Relaxed structures from a DFT study of an adlayer of OH on Al-terminated Al3Ti(110)

They can include metastable forms and reference structures, such as a clean host or a free molecule. Learned potentials proposed many of the starting structures, and made any amorphous part.

A slab (Al66H15O15Ti18), relaxed in rev-vdW-DF2 with the first 48 atoms held:
114
Lattice="10.842 0 0 -2.7105 12.9145 0 0 0 25" pbc="T T F"
Al 1.355 2.152 6
Al 4.066 2.152 6
Al 6.776 2.152 6
Al 9.487 2.152 6
Al -1.355 6.457 6
Al 1.355 6.457 6
Al 4.066 6.457 6
Al 6.776 6.457 6
Al -1.355 10.762 6
Al 1.355 10.762 6
Al 4.066 10.762 6
Al 6.776 10.762 6
Al 0 0 7.355
Ti 2.711 0 7.355
Al 5.421 0 7.355
Ti 8.132 0 7.355
Ti 0 4.305 7.355
Al 2.71 4.305 7.355
Ti 5.421 4.305 7.355
Al 8.132 4.305 7.355
Al 0 8.61 7.355
Ti 2.711 8.61 7.355
Al 5.421 8.61 7.355
Ti 8.131 8.61 7.355
Al 1.355 2.152 8.71
Al 4.066 2.152 8.71
Al 6.776 2.152 8.71
Al 9.487 2.152 8.71
Al -1.355 6.457 8.71
Al 1.355 6.457 8.71
Al 4.066 6.457 8.71
Al 6.776 6.457 8.71
Al -1.355 10.762 8.71
Al 1.355 10.762 8.71
Al 4.066 10.762 8.71
Al 6.776 10.762 8.71
Ti 0 0 10.066
Al 2.711 0 10.066
Ti 5.421 0 10.066
Al 8.132 0 10.066
Al 0 4.305 10.066
Ti 2.71 4.305 10.066
Al 5.421 4.305 10.066
Ti 8.132 4.305 10.066
Ti 0 8.61 10.066
Al 2.711 8.61 10.066
Ti 5.421 8.61 10.066
Al 8.131 8.61 10.066
Al 1.387 2.139 11.414
Al 6.764 2.178 11.393
Al 9.521 2.151 11.403
Al 1.355 6.436 11.414
Al 4.046 6.453 11.434
Al 6.801 6.462 11.449
Al -1.364 10.753 11.42
Al 6.804 10.809 11.437
Al 4.077 2.165 11.52
Al 1.336 10.745 11.501
Al 4.066 10.813 11.48
Al -1.348 6.447 11.558
Ti 2.703 8.639 12.642
Ti 0.033 4.254 12.715
Ti 5.399 4.376 12.679
Al 5.561 8.673 12.7
Ti -0.003 12.897 12.671
Al 5.405 0.055 12.848
Ti 8.133 0.065 12.802
Al 2.705 4.321 12.792
Al 8.1 4.272 12.804
Al 0.029 8.619 12.847
Ti 8.18 8.624 12.788
Al 0.024 0.104 12.939
Al 6.755 2.23 14.056
Al 9.478 2.209 14.084
Al 1.38 2.284 14.101
Al 1.377 6.487 14.082
O 4.207 8.342 14.072
Al -1.163 10.876 14.065
Al 6.525 10.86 14.125
Al 6.947 6.448 14.23
Al 4.251 6.372 14.275
Al -1.488 7.248 14.947
H 4.429 8.884 14.872
O 8.111 10.256 14.866
Al 1.121 11.87 15.014
Al 4.312 3.324 15.085
Al 4.286 12.011 15.14
O -0.018 6.132 15.233
O 2.813 2.203 15.268
O 2.741 6.428 15.331
O 2.706 10.935 15.271
H 8.413 4.971 15.539
H -0.161 5.185 15.462
O 5.578 6.684 15.541
O 5.768 2.297 15.607
O 8.172 5.921 15.586
H 8.294 9.601 15.604
O 5.376 10.465 15.619
O -0.111 10.596 15.567
H 3.06 1.346 15.776
H 2.88 5.665 15.969
H 2.694 10.236 15.951
H -0.28 9.76 16.076
H 5.972 1.506 16.199
H 5.549 5.966 16.21
O -1.468 8.415 16.341
O 3.704 0.068 16.447
O 4.027 4.438 16.491
H 5.731 10.347 16.521
O 6.758 0.042 16.64
H 0.358 12.652 17.103
H -1.634 8.036 17.221
H 3.289 12.661 17.174
H 3.867 4.021 17.353

A slab (Al66H15O15Ti18), relaxed in rev-vdW-DF2 with the first 48 atoms held:
114
Lattice="10.842 0 0 -2.7105 12.9145 0 0 0 25" pbc="T T F"
Al 1.355 2.152 6
Al 4.066 2.152 6
Al 6.776 2.152 6
Al 9.487 2.152 6
Al -1.355 6.457 6
Al 1.355 6.457 6
Al 4.066 6.457 6
Al 6.776 6.457 6
Al -1.355 10.762 6
Al 1.355 10.762 6
Al 4.066 10.762 6
Al 6.776 10.762 6
Al 0 0 7.355
Ti 2.711 0 7.355
Al 5.421 0 7.355
Ti 8.132 0 7.355
Ti 0 4.305 7.355
Al 2.71 4.305 7.355
Ti 5.421 4.305 7.355
Al 8.132 4.305 7.355
Al 0 8.61 7.355
Ti 2.711 8.61 7.355
Al 5.421 8.61 7.355
Ti 8.131 8.61 7.355
Al 1.355 2.152 8.71
Al 4.066 2.152 8.71
Al 6.776 2.152 8.71
Al 9.487 2.152 8.71
Al -1.355 6.457 8.71
Al 1.355 6.457 8.71
Al 4.066 6.457 8.71
Al 6.776 6.457 8.71
Al -1.355 10.762 8.71
Al 1.355 10.762 8.71
Al 4.066 10.762 8.71
Al 6.776 10.762 8.71
Ti 0 0 10.066
Al 2.711 0 10.066
Ti 5.421 0 10.066
Al 8.132 0 10.066
Al 0 4.305 10.066
Ti 2.71 4.305 10.066
Al 5.421 4.305 10.066
Ti 8.132 4.305 10.066
Ti 0 8.61 10.066
Al 2.711 8.61 10.066
Ti 5.421 8.61 10.066
Al 8.131 8.61 10.066
Al 1.37 6.476 11.448
Al 4.052 6.455 11.435
Al -1.351 10.773 11.41
Al 6.809 10.815 11.369
Al 1.361 2.127 11.485
Al 6.772 2.144 11.473
Al 9.49 2.116 11.463
Al 4.063 2.169 11.539
Al -1.32 6.477 11.479
Al 6.779 6.476 11.47
Al 1.362 10.751 11.479
Al 4.075 10.789 11.454
Ti 2.76 8.645 12.629
Ti -0.019 4.348 12.726
Al 8.118 4.315 12.701
Al 5.569 8.746 12.665
Ti 5.414 12.845 12.702
Ti -0.013 12.851 12.666
Al 5.425 0.037 12.842
Al 2.692 4.36 12.797
Ti 5.409 4.399 12.754
Ti 8.206 8.618 12.81
Al 8.126 12.875 12.831
Al 0.113 8.747 12.886
O 4.299 8.357 14.099
Al 6.793 10.745 14.083
Al -1.293 10.771 14.095
Al 6.527 2.293 14.201
Al 9.532 2.282 14.153
Al 1.362 2.368 14.204
Al 1.193 6.486 14.2
Al 4.291 6.445 14.283
O 8.122 7.111 14.519
Al 6.788 5.645 14.711
Al 9.526 5.653 14.707
H 4.633 8.915 14.868
Al 1.15 11.916 14.865
Al 4.384 11.79 15.036
Al 4.202 3.477 15.124
O 8.073 2.237 15.285
O 2.718 6.489 15.273
H 8.064 7.711 15.295
H 2.622 9.993 15.285
O 0.009 1.752 15.382
O 2.726 2.364 15.408
O 2.683 10.959 15.428
O 5.454 10.278 15.537
H 0.024 0.809 15.645
O -0.081 6.677 15.637
O 5.411 2.191 15.688
O 5.557 6.575 15.754
H 7.939 1.422 15.882
H 2.955 1.495 15.853
O 8.158 5.067 15.895
H 5.027 1.343 16.036
H 2.831 5.777 15.967
H -0.255 7.575 15.986
H 8.156 4.096 16.054
O 3.799 0.09 16.33
H 5.168 5.979 16.446
O 4.681 12.865 16.441
H 5.731 10.189 16.47
O 3.954 4.56 16.581
H 6.777 0.001 17.19
H 0.99 12.626 17.219
H 3.622 4.106 17.372

A slab (Al66H15O15Ti18), relaxed in rev-vdW-DF2 with the first 48 atoms held:
114
Lattice="10.842 0 0 -2.7105 12.9145 0 0 0 25" pbc="T T F"
Al 1.355 2.152 6
Al 4.066 2.152 6
Al 6.776 2.152 6
Al 9.487 2.152 6
Al -1.355 6.457 6
Al 1.355 6.457 6
Al 4.066 6.457 6
Al 6.776 6.457 6
Al -1.355 10.762 6
Al 1.355 10.762 6
Al 4.066 10.762 6
Al 6.776 10.762 6
Al 0 0 7.355
Ti 2.711 0 7.355
Al 5.421 0 7.355
Ti 8.132 0 7.355
Ti 0 4.305 7.355
Al 2.71 4.305 7.355
Ti 5.421 4.305 7.355
Al 8.132 4.305 7.355
Al 0 8.61 7.355
Ti 2.711 8.61 7.355
Al 5.421 8.61 7.355
Ti 8.131 8.61 7.355
Al 1.355 2.152 8.71
Al 4.066 2.152 8.71
Al 6.776 2.152 8.71
Al 9.487 2.152 8.71
Al -1.355 6.457 8.71
Al 1.355 6.457 8.71
Al 4.066 6.457 8.71
Al 6.776 6.457 8.71
Al -1.355 10.762 8.71
Al 1.355 10.762 8.71
Al 4.066 10.762 8.71
Al 6.776 10.762 8.71
Ti 0 0 10.066
Al 2.711 0 10.066
Ti 5.421 0 10.066
Al 8.132 0 10.066
Al 0 4.305 10.066
Ti 2.71 4.305 10.066
Al 5.421 4.305 10.066
Ti 8.132 4.305 10.066
Ti 0 8.61 10.066
Al 2.711 8.61 10.066
Ti 5.421 8.61 10.066
Al 8.131 8.61 10.066
Al 1.359 2.156 11.433
Al 9.493 2.151 11.418
Al -1.354 10.759 11.405
Al 4.073 10.784 11.446
Al 6.811 10.809 11.372
Al 6.771 2.139 11.476
Al 4.059 2.156 11.532
Al 4.042 6.436 11.454
Al 6.785 6.448 11.481
Al -1.323 6.462 11.506
Al 1.37 6.457 11.465
Al 1.356 10.742 11.472
Al 8.135 4.228 12.726
Ti 2.747 8.651 12.651
Al 5.559 8.739 12.665
Ti -0.032 12.831 12.65
Ti 5.43 12.84 12.689
Al 5.421 0.03 12.838
Ti -0.015 4.318 12.763
Al 2.692 4.269 12.806
Ti 5.409 4.373 12.768
Ti 8.195 8.601 12.791
Al 0.091 8.681 12.831
Al 8.128 12.827 12.898
Al 1.655 2.026 14.116
Al 9.357 1.991 14.084
O 4.294 8.348 14.099
Al -1.257 10.711 14.079
Al 6.796 10.699 14.083
Al 1.2 6.423 14.205
Al 6.541 2.294 14.254
Al 4.279 6.436 14.282
O 8.055 7.136 14.508
Al 6.76 5.604 14.721
Al 9.478 5.79 14.656
O 0.053 2.57 14.93
H 4.583 8.913 14.873
Al 1.135 11.96 14.865
Al 4.418 11.853 15.028
H 0.073 3.534 15.206
Al 4.197 3.468 15.177
O 2.712 6.48 15.287
H 7.966 7.735 15.28
O 2.72 10.986 15.299
O 8.09 2.283 15.402
O 2.726 2.362 15.562
O -0.121 6.836 15.557
O 5.477 10.328 15.55
O 5.414 2.18 15.73
H -0.284 7.794 15.701
O 5.547 6.567 15.756
O 8.18 5.093 15.871
H 2.67 10.222 15.902
H 3.004 1.5 15.999
H 7.919 1.474 15.996
H 8.217 4.116 16.009
H 2.847 5.778 15.99
H 5.051 1.335 16.099
O 3.801 0.053 16.396
H 5.152 5.98 16.454
H 5.787 10.294 16.477
O 4.659 12.869 16.494
O 3.967 4.579 16.62
H 6.687 0.004 17.182
H 0.886 12.574 17.259
H 3.628 4.133 17.413

A slab (Al66H15O15Ti18), relaxed in rev-vdW-DF2 with the first 48 atoms held:
114
Lattice="10.842 0 0 -2.7105 12.9145 0 0 0 25" pbc="T T F"
Al 1.355 2.152 6
Al 4.066 2.152 6
Al 6.776 2.152 6
Al 9.487 2.152 6
Al -1.355 6.457 6
Al 1.355 6.457 6
Al 4.066 6.457 6
Al 6.776 6.457 6
Al -1.355 10.762 6
Al 1.355 10.762 6
Al 4.066 10.762 6
Al 6.776 10.762 6
Al 0 0 7.355
Ti 2.711 0 7.355
Al 5.421 0 7.355
Ti 8.132 0 7.355
Ti 0 4.305 7.355
Al 2.71 4.305 7.355
Ti 5.421 4.305 7.355
Al 8.132 4.305 7.355
Al 0 8.61 7.355
Ti 2.711 8.61 7.355
Al 5.421 8.61 7.355
Ti 8.131 8.61 7.355
Al 1.355 2.152 8.71
Al 4.066 2.152 8.71
Al 6.776 2.152 8.71
Al 9.487 2.152 8.71
Al -1.355 6.457 8.71
Al 1.355 6.457 8.71
Al 4.066 6.457 8.71
Al 6.776 6.457 8.71
Al -1.355 10.762 8.71
Al 1.355 10.762 8.71
Al 4.066 10.762 8.71
Al 6.776 10.762 8.71
Ti 0 0 10.066
Al 2.711 0 10.066
Ti 5.421 0 10.066
Al 8.132 0 10.066
Al 0 4.305 10.066
Ti 2.71 4.305 10.066
Al 5.421 4.305 10.066
Ti 8.132 4.305 10.066
Ti 0 8.61 10.066
Al 2.711 8.61 10.066
Ti 5.421 8.61 10.066
Al 8.131 8.61 10.066
Al 1.358 2.143 11.382
Al 6.773 2.17 11.443
Al 9.494 2.155 11.393
Al 4.049 6.436 11.437
Al 1.351 10.755 11.389
Al 6.821 10.805 11.447
Al 4.077 2.162 11.46
Al -1.337 6.449 11.545
Al 6.794 6.449 11.454
Al 1.368 6.473 11.455
Al -1.352 10.762 11.453
Al 4.074 10.792 11.477
Ti 2.687 0.072 12.719
Ti 0.013 4.281 12.704
Ti 5.396 4.296 12.697
Ti 8.213 8.587 12.704
Ti 2.717 8.716 12.748
Al 5.617 8.651 12.721
Ti 5.39 12.913 12.737
Al 5.416 0.057 12.802
Al 2.694 4.268 12.788
Al 8.107 4.254 12.769
Al 0.034 8.674 12.832
Al 10.803 0.095 12.875
Al 1.223 2.28 14.005
Al 1.241 10.962 14.044
Al 9.48 2.169 14.108
Al 1.344 6.473 14.134
O 4.322 8.143 14.079
Al 7.09 6.425 14.194
Al 6.596 10.83 14.196
Al -1.366 11.014 14.186
Al 6.748 2.17 14.254
Al 4.316 6.219 14.306
O 2.803 1.622 14.785
O 2.795 10.295 14.799
Al 4.177 3.01 14.887
H 4.548 8.679 14.884
Al 4.152 11.731 14.92
Al -1.523 7.599 15.051
H 8.883 5.229 15.249
O 2.783 6.252 15.321
O 8.054 10.812 15.353
H 2.772 0.912 15.458
O 8.232 2.323 15.484
O 5.702 6.509 15.531
O 0.113 6.783 15.487
O 0.03 10.733 15.471
O 5.497 1.97 15.617
O 8.372 6.01 15.566
H 2.665 9.762 15.608
O 5.33 10.352 15.602
H 2.84 5.386 15.851
H 8.253 10.002 15.925
H -0.15 9.948 16.043
H 5.602 1.077 16.084
H 8.235 3.055 16.131
H 5.839 5.793 16.179
O 3.528 3.959 16.285
H 0.149 6.221 16.283
O 3.525 12.513 16.41
O -1.707 8.701 16.483
H 5.694 10.426 16.504
H 3.143 11.998 17.136
H 3.54 3.587 17.181
H 8.98 8.313 17.358

A slab (Al66H18O18Ti18), relaxed in rev-vdW-DF2 with the first 48 atoms held:
120
Lattice="10.842 0 0 -2.7105 12.9145 0 0 0 25" pbc="T T F"
Al 1.355 2.152 6
Al 4.066 2.152 6
Al 6.776 2.152 6
Al 9.487 2.152 6
Al -1.355 6.457 6
Al 1.355 6.457 6
Al 4.066 6.457 6
Al 6.776 6.457 6
Al -1.355 10.762 6
Al 1.355 10.762 6
Al 4.066 10.762 6
Al 6.776 10.762 6
Al 0 0 7.355
Ti 2.711 0 7.355
Al 5.421 0 7.355
Ti 8.132 0 7.355
Ti 0 4.305 7.355
Al 2.71 4.305 7.355
Ti 5.421 4.305 7.355
Al 8.132 4.305 7.355
Al 0 8.61 7.355
Ti 2.711 8.61 7.355
Al 5.421 8.61 7.355
Ti 8.131 8.61 7.355
Al 1.355 2.152 8.71
Al 4.066 2.152 8.71
Al 6.776 2.152 8.71
Al 9.487 2.152 8.71
Al -1.355 6.457 8.71
Al 1.355 6.457 8.71
Al 4.066 6.457 8.71
Al 6.776 6.457 8.71
Al -1.355 10.762 8.71
Al 1.355 10.762 8.71
Al 4.066 10.762 8.71
Al 6.776 10.762 8.71
Ti 0 0 10.066
Al 2.711 0 10.066
Ti 5.421 0 10.066
Al 8.132 0 10.066
Al 0 4.305 10.066
Ti 2.71 4.305 10.066
Al 5.421 4.305 10.066
Ti 8.132 4.305 10.066
Ti 0 8.61 10.066
Al 2.711 8.61 10.066
Ti 5.421 8.61 10.066
Al 8.131 8.61 10.066
Al 1.377 2.139 11.443
Al 6.781 2.174 11.437
Al 1.351 6.459 11.432
Al 4.045 6.454 11.42
Al 6.797 10.789 11.417
Al 9.509 2.15 11.468
Al 4.085 2.171 11.515
Al -1.343 6.47 11.539
Al 6.793 6.471 11.462
Al -1.357 10.761 11.452
Al 1.349 10.755 11.5
Al 4.07 10.805 11.481
Ti 2.706 8.637 12.615
Ti 0 4.255 12.666
Ti 5.39 4.38 12.695
Ti 8.189 8.603 12.732
Al 5.58 8.672 12.688
Ti 0.016 12.906 12.658
Ti 8.12 0.034 12.784
Al 0.03 0.064 12.789
Al 2.67 4.329 12.781
Al 8.112 4.371 12.824
Al 5.427 0.047 12.857
Al 0.032 8.685 12.872
O 4.197 8.38 14.039
Al 6.536 2.303 14.125
Al 1.234 6.485 14.126
Al 6.622 10.844 14.109
Al 1.32 2.262 14.195
Al 4.199 6.425 14.218
Al -1.186 10.987 14.159
Al 6.975 6.509 14.311
Al 9.619 2.976 14.81
H 4.519 8.912 14.831
O 8.174 1.816 14.862
Al 4.234 3.5 15.097
Al -1.528 7.508 15.094
Al 4.331 11.805 15.06
Al 1.154 11.994 15.053
O 8.117 10.647 15.16
O 2.769 2.369 15.319
O 2.687 6.485 15.268
O -0.071 6.395 15.404
H 2.587 10.065 15.441
H 10.646 0.813 15.517
O 0.04 1.763 15.516
O 5.505 6.709 15.494
O 5.345 10.243 15.501
O 2.697 11.032 15.509
O -0.067 10.756 15.626
H 8.001 1.181 15.65
O 5.528 2.292 15.687
H 3.01 1.548 15.845
H -0.338 5.503 15.768
O 8.112 6.251 15.75
H 8.315 9.901 15.805
H 8.477 5.358 16.028
H 2.838 5.783 15.967
H 5.139 1.464 16.086
O 9.501 4.087 16.243
H 5.439 6.019 16.192
H -0.28 9.986 16.218
O 3.944 0.279 16.428
H 5.651 10.127 16.421
O 4.005 4.595 16.532
O -1.49 8.702 16.475
O 4.734 12.848 16.468
H 6.774 0.155 17.132
H 9.656 3.705 17.123
H -1.679 8.311 17.344
H 1.035 12.844 17.312
H 3.827 4.156 17.38

A slab (Al66H18O18Ti18), relaxed in rev-vdW-DF2 with the first 48 atoms held:
120
Lattice="10.842 0 0 -2.7105 12.9145 0 0 0 25" pbc="T T F"
Al 1.355 2.152 6
Al 4.066 2.152 6
Al 6.776 2.152 6
Al 9.487 2.152 6
Al -1.355 6.457 6
Al 1.355 6.457 6
Al 4.066 6.457 6
Al 6.776 6.457 6
Al -1.355 10.762 6
Al 1.355 10.762 6
Al 4.066 10.762 6
Al 6.776 10.762 6
Al 0 0 7.355
Ti 2.711 0 7.355
Al 5.421 0 7.355
Ti 8.132 0 7.355
Ti 0 4.305 7.355
Al 2.71 4.305 7.355
Ti 5.421 4.305 7.355
Al 8.132 4.305 7.355
Al 0 8.61 7.355
Ti 2.711 8.61 7.355
Al 5.421 8.61 7.355
Ti 8.131 8.61 7.355
Al 1.355 2.152 8.71
Al 4.066 2.152 8.71
Al 6.776 2.152 8.71
Al 9.487 2.152 8.71
Al -1.355 6.457 8.71
Al 1.355 6.457 8.71
Al 4.066 6.457 8.71
Al 6.776 6.457 8.71
Al -1.355 10.762 8.71
Al 1.355 10.762 8.71
Al 4.066 10.762 8.71
Al 6.776 10.762 8.71
Ti 0 0 10.066
Al 2.711 0 10.066
Ti 5.421 0 10.066
Al 8.132 0 10.066
Al 0 4.305 10.066
Ti 2.71 4.305 10.066
Al 5.421 4.305 10.066
Ti 8.132 4.305 10.066
Ti 0 8.61 10.066
Al 2.711 8.61 10.066
Ti 5.421 8.61 10.066
Al 8.131 8.61 10.066
Al 1.358 2.135 11.388
Al 6.789 2.182 11.444
Al 4.036 6.454 11.418
Al -1.361 10.773 11.423
Al 1.346 10.759 11.388
Al 6.765 10.776 11.394
Al 9.488 2.138 11.474
Al 4.07 2.17 11.487
Al 6.772 6.471 11.454
Al 9.481 6.472 11.521
Al 4.049 10.811 11.514
Al 1.341 6.467 11.557
Ti 2.661 8.657 12.643
Al 0.08 0.005 12.724
Ti 2.71 0.003 12.699
Ti 8.091 0.009 12.662
Ti -0.038 4.238 12.667
Ti 5.363 4.321 12.691
Al 5.535 8.673 12.736
Ti 8.151 8.656 12.733
Al 5.454 0.13 12.826
Al 2.645 4.281 12.78
Al 8.095 4.392 12.839
Al 0.019 8.673 12.892
Al 1.372 11.011 14.021
Al 1.161 2.183 14.081
O 4.197 8.266 14.098
Al -1.236 10.916 14.123
O 6.869 12.459 14.126
Al 6.603 2.345 14.176
Al 4.146 6.294 14.2
Al 7.008 6.534 14.256
Al 6.99 10.472 14.418
H 9.815 0.105 14.91
Al 4.071 3.167 14.922
H 4.363 8.747 14.942
O 2.741 1.827 15.018
Al 9.643 3.214 14.994
Al 1.449 7.519 15.007
Al 4.123 11.784 14.988
H 3.014 0.893 15.192
Al -1.593 7.741 15.151
O 8.086 2.243 15.285
O 2.734 6.293 15.352
O -0.09 6.689 15.428
O 2.577 10.904 15.42
O -0.057 1.763 15.506
O 5.507 6.502 15.465
O 5.442 10.48 15.495
O 8.379 10.934 15.583
O 5.42 2.092 15.689
H 8.013 1.402 15.836
H -0.245 5.75 15.79
H 2.809 5.456 15.923
O 8.077 6.417 15.857
H 5.518 5.717 16.048
H 2.389 10.044 15.959
H -2.122 10.149 16.162
H 0.261 1.703 16.427
O 3.612 4.134 16.396
O 9.91 4.335 16.358
O 1.764 8.687 16.377
H 5.638 10.679 16.435
O 4.591 12.814 16.396
H 5.781 2.49 16.504
H 9.115 4.873 16.547
H 7.607 6.789 16.627
O -1.521 8.805 16.616
H 6.527 0.28 16.843
H -0.632 8.887 17.004
H 3.195 3.649 17.127
H 2.143 8.286 17.177

A slab (Al66H18O18Ti18), relaxed in rev-vdW-DF2 with the first 48 atoms held:
120
Lattice="10.842 0 0 -2.7105 12.9145 0 0 0 25" pbc="T T F"
Al 1.355 2.152 6
Al 4.066 2.152 6
Al 6.776 2.152 6
Al 9.487 2.152 6
Al -1.355 6.457 6
Al 1.355 6.457 6
Al 4.066 6.457 6
Al 6.776 6.457 6
Al -1.355 10.762 6
Al 1.355 10.762 6
Al 4.066 10.762 6
Al 6.776 10.762 6
Al 0 0 7.355
Ti 2.711 0 7.355
Al 5.421 0 7.355
Ti 8.132 0 7.355
Ti 0 4.305 7.355
Al 2.71 4.305 7.355
Ti 5.421 4.305 7.355
Al 8.132 4.305 7.355
Al 0 8.61 7.355
Ti 2.711 8.61 7.355
Al 5.421 8.61 7.355
Ti 8.131 8.61 7.355
Al 1.355 2.152 8.71
Al 4.066 2.152 8.71
Al 6.776 2.152 8.71
Al 9.487 2.152 8.71
Al -1.355 6.457 8.71
Al 1.355 6.457 8.71
Al 4.066 6.457 8.71
Al 6.776 6.457 8.71
Al -1.355 10.762 8.71
Al 1.355 10.762 8.71
Al 4.066 10.762 8.71
Al 6.776 10.762 8.71
Ti 0 0 10.066
Al 2.711 0 10.066
Ti 5.421 0 10.066
Al 8.132 0 10.066
Al 0 4.305 10.066
Ti 2.71 4.305 10.066
Al 5.421 4.305 10.066
Ti 8.132 4.305 10.066
Ti 0 8.61 10.066
Al 2.711 8.61 10.066
Ti 5.421 8.61 10.066
Al 8.131 8.61 10.066
Al 1.38 2.14 11.436
Al 6.785 2.178 11.44
Al 1.352 6.457 11.434
Al 4.045 6.456 11.422
Al 6.793 6.471 11.441
Al 6.795 10.786 11.419
Al 9.509 2.149 11.466
Al 4.085 2.174 11.518
Al -1.343 6.469 11.531
Al -1.361 10.761 11.454
Al 1.35 10.753 11.498
Al 4.072 10.803 11.483
Ti 2.708 8.637 12.617
Ti 0.013 12.903 12.65
Ti 0.003 4.255 12.657
Ti 5.396 4.386 12.701
Ti 8.187 8.595 12.738
Al 5.579 8.66 12.694
Ti 8.117 0.031 12.776
Al 0.027 0.081 12.821
Al 2.672 4.326 12.786
Al 8.12 4.385 12.831
Al 5.425 0.05 12.853
Al 0.037 8.696 12.872
Al 6.56 2.292 14.127
Al 1.226 6.473 14.122
O 4.188 8.388 14.058
Al 6.609 10.854 14.106
Al 1.37 2.25 14.193
Al 4.19 6.438 14.216
Al -1.19 11.01 14.162
Al 6.955 6.487 14.28
Al 9.637 2.992 14.848
H 4.517 8.92 14.846
O 8.196 1.833 14.879
Al 1.155 11.999 15.042
Al 4.261 3.503 15.097
Al -1.509 7.494 15.071
O 8.114 10.608 15.133
Al 4.323 11.816 15.059
O -0.123 6.31 15.335
O 2.673 6.485 15.277
O 2.789 2.391 15.366
H 2.582 10.062 15.376
O 0.103 1.829 15.52
O 5.497 6.681 15.523
O 5.349 10.256 15.507
O 2.69 11.025 15.493
O -0.082 10.784 15.633
H 8.043 1.192 15.661
O 5.548 2.289 15.684
H -0.405 5.402 15.728
H 8.293 9.907 15.816
H 3.059 1.553 15.854
O 8.062 6.292 15.859
H 2.809 5.797 15.984
H 5.165 1.46 16.086
H 5.327 5.923 16.144
H -0.274 9.969 16.174
O 9.65 4.074 16.273
O 3.963 0.28 16.422
H 8.854 4.637 16.368
H 5.653 10.193 16.433
H 0.335 2.003 16.452
O 4.091 4.611 16.538
O -1.404 8.664 16.471
O 4.723 12.842 16.472
H 7.556 6.682 16.596
H 6.772 0.159 17.142
H 1.054 12.837 17.303
H 3.998 4.18 17.403
H -1.311 8.274 17.357

A slab (Al66H21O21Ti18), relaxed in rev-vdW-DF2 with the first 48 atoms held:
126
Lattice="10.842 0 0 -2.7105 12.9145 0 0 0 25" pbc="T T F"
Al 1.355 2.152 6
Al 4.066 2.152 6
Al 6.776 2.152 6
Al 9.487 2.152 6
Al -1.355 6.457 6
Al 1.355 6.457 6
Al 4.066 6.457 6
Al 6.776 6.457 6
Al -1.355 10.762 6
Al 1.355 10.762 6
Al 4.066 10.762 6
Al 6.776 10.762 6
Al 0 0 7.355
Ti 2.711 0 7.355
Al 5.421 0 7.355
Ti 8.132 0 7.355
Ti 0 4.305 7.355
Al 2.71 4.305 7.355
Ti 5.421 4.305 7.355
Al 8.132 4.305 7.355
Al 0 8.61 7.355
Ti 2.711 8.61 7.355
Al 5.421 8.61 7.355
Ti 8.131 8.61 7.355
Al 1.355 2.152 8.71
Al 4.066 2.152 8.71
Al 6.776 2.152 8.71
Al 9.487 2.152 8.71
Al -1.355 6.457 8.71
Al 1.355 6.457 8.71
Al 4.066 6.457 8.71
Al 6.776 6.457 8.71
Al -1.355 10.762 8.71
Al 1.355 10.762 8.71
Al 4.066 10.762 8.71
Al 6.776 10.762 8.71
Ti 0 0 10.066
Al 2.711 0 10.066
Ti 5.421 0 10.066
Al 8.132 0 10.066
Al 0 4.305 10.066
Ti 2.71 4.305 10.066
Al 5.421 4.305 10.066
Ti 8.132 4.305 10.066
Ti 0 8.61 10.066
Al 2.711 8.61 10.066
Ti 5.421 8.61 10.066
Al 8.131 8.61 10.066
Al 1.38 2.145 11.41
Al 4.043 6.456 11.413
Al 6.775 6.455 11.425
Al -1.391 10.751 11.428
Al 4.031 10.787 11.443
Al 6.748 10.785 11.399
Al 4.089 2.164 11.524
Al 6.777 2.19 11.524
Al 9.489 2.151 11.468
Al 1.363 6.417 11.529
Al -1.35 6.473 11.499
Al 1.29 10.736 11.484
Ti 2.605 8.636 12.614
Ti 8.021 0.012 12.693
Ti 0.006 4.234 12.673
Ti 5.425 4.35 12.716
Al 8.215 4.431 12.742
Al 5.46 8.669 12.679
Ti -0.021 12.879 12.662
Al 0.085 0.08 12.754
Al 2.727 4.217 12.834
Al -0.041 8.603 12.838
Ti 8.103 8.625 12.774
Al 2.634 12.86 12.832
Al 3.92 6.481 14.078
Al 6.828 6.618 14.12
O 4.085 8.446 14.08
Al 6.578 10.717 14.08
Al -1.132 10.816 14.109
Al 1.265 2.229 14.204
O 6.945 12.611 14.172
Al 6.573 2.046 14.339
O 5.952 3.897 14.682
Al 9.665 3.199 14.95
H 4.324 8.929 14.906
O 8.126 10.309 14.914
H 9.915 0.261 14.958
Al 9.113 7.367 15.046
Al 1.283 7.48 14.952
Al 4.175 11.924 15.088
Al 0.996 12.036 15.074
Al 4.117 3.313 15.182
H 6.606 4.331 15.274
O 5.337 6.567 15.286
O 8.071 2.338 15.388
O 2.637 6.368 15.374
O -0.103 1.701 15.526
O 2.549 2.375 15.535
O -0.171 6.568 15.528
O 5.369 10.495 15.5
O 2.591 11.171 15.584
O 5.248 1.916 15.662
O 7.871 5.996 15.656
H 8.285 9.607 15.677
O -0.131 10.685 15.678
H -0.276 5.594 15.888
H 2.429 10.23 15.884
H 2.753 1.519 16.029
H 8.073 1.535 15.997
H 2.876 5.66 16.041
H 5.198 5.882 15.985
H 0.359 9.864 15.978
H 4.8 1.146 16.104
O 1.555 8.759 16.247
O -0.794 4.235 16.394
H 5.725 10.546 16.411
O 7.45 0 16.501
O 3.552 0.206 16.549
H 0.186 1.803 16.454
H 7.495 6.387 16.472
O 8.713 8.444 16.477
O 4.037 4.513 16.552
H 9.235 4.563 16.817
H 1.736 8.417 17.139
H -1.414 8.722 17.071
H 6.796 0.22 17.183
H 3.773 4.131 17.404
H 0.65 12.648 17.374
